Relaxed structures: TiRuBr6

Biaxial strain was applied to TiRuBr6 in the (0001) plane. Positive strain is tensile. The atoms and the rest of the lattice relaxed, so that the only stress is the imposed one.

TiRuBr6 (P-31m), unstable to distortion according to a learned potential, relaxed in r2SCAN+rVV10 (VASP):
{"group": "P-31m", "cell": {"a": 6.473, "c": 5.985}, "sites": [["Br", "6k", 0, 0.313, 0.2508], ["Ru", "1b", 0, 0, 0.5], ["Ti", "1a", 0, 0, 0]]}

TiRuBr6 (P-31m), unstable to distortion according to a learned potential, relaxed in rev-vdW-DF2 (VASP):
{"group": "P-31m", "cell": {"a": 6.45, "c": 6.009}, "sites": [["Br", "6k", 0, 0.3141, 0.2516], ["Ru", "1b", 0, 0, 0.5], ["Ti", "1a", 0, 0, 0]]}

TiRuBr6 (P-31m), unstable to distortion according to a learned potential, relaxed in LDA (GPAW):
{"group": "P-31m", "cell": {"a": 6.255, "c": 5.913}, "sites": [["Br", "6k", 0, 0.3182, 0.253], ["Ru", "1b", 0, 0, 0.5], ["Ti", "1a", 0, 0, 0]]}

TiRuBr6 (P-31m), -0.5% biaxial strain in the (0001) plane, relaxed in r2SCAN+rVV10 (VASP):
{"group": "P-31m", "cell": {"a": 6.44, "c": 5.993}, "sites": [["Br", "6k", 0, 0.3142, 0.2507], ["Ru", "1b", 0, 0, 0.5], ["Ti", "1a", 0, 0, 0]]}

TiRuBr6 (P-31m), -0.5% biaxial strain in the (0001) plane, relaxed in rev-vdW-DF2 (VASP):
{"group": "P-31m", "cell": {"a": 6.418, "c": 6.015}, "sites": [["Br", "6k", 0, 0.3154, 0.2516], ["Ru", "1b", 0, 0, 0.5], ["Ti", "1a", 0, 0, 0]]}

TiRuBr6 (P-31m), +0.5% biaxial strain in the (0001) plane, relaxed in r2SCAN+rVV10 (VASP):
{"group": "P-31m", "cell": {"a": 6.505, "c": 5.979}, "sites": [["Br", "6k", 0, 0.3118, 0.2508], ["Ru", "1b", 0, 0, 0.5], ["Ti", "1a", 0, 0, 0]]}

TiRuBr6 (P-31m), +0.5% biaxial strain in the (0001) plane, relaxed in rev-vdW-DF2 (VASP):
{"group": "P-31m", "cell": {"a": 6.482, "c": 6.003}, "sites": [["Br", "6k", 0, 0.3129, 0.2516], ["Ru", "1b", 0, 0, 0.5], ["Ti", "1a", 0, 0, 0]]}

TiRuBr6 (P-31m), +1% biaxial strain in the (0001) plane, relaxed in r2SCAN+rVV10 (VASP):
{"group": "P-31m", "cell": {"a": 6.537, "c": 5.973}, "sites": [["Br", "6k", 0, 0.3105, 0.2508], ["Ru", "1b", 0, 0, 0.5], ["Ti", "1a", 0, 0, 0]]}

TiRuBr6 (P-31m), +1% biaxial strain in the (0001) plane, relaxed in rev-vdW-DF2 (VASP):
{"group": "P-31m", "cell": {"a": 6.515, "c": 5.998}, "sites": [["Br", "6k", 0, 0.3116, 0.2517], ["Ru", "1b", 0, 0, 0.5], ["Ti", "1a", 0, 0, 0]]}

TiRuBr6 (P-31m), +1% biaxial strain in the (0001) plane, relaxed in LDA (GPAW):
{"group": "P-31m", "cell": {"a": 6.318, "c": 5.901}, "sites": [["Br", "6k", 0, 0.3156, 0.253], ["Ru", "1b", 0, 0, 0.5], ["Ti", "1a", 0, 0, 0]]}

TiRuBr6 (P-31m), +1% biaxial strain in the (0001) plane, other dimensions held, relaxed in r2SCAN+rVV10 (VASP):
{"group": "P-31m", "cell": {"a": 6.537, "c": 5.987}, "sites": [["Br", "6k", 0, 0.3102, 0.2508], ["Ru", "1b", 0, 0, 0.5], ["Ti", "1a", 0, 0, 0]]}

TiRuBr6 (P-31m), +1% biaxial strain in the (0001) plane, other dimensions held, relaxed in rev-vdW-DF2 (VASP):
{"group": "P-31m", "cell": {"a": 6.515, "c": 6.009}, "sites": [["Br", "6k", 0, 0.3113, 0.2517], ["Ru", "1b", 0, 0, 0.5], ["Ti", "1a", 0, 0, 0]]}
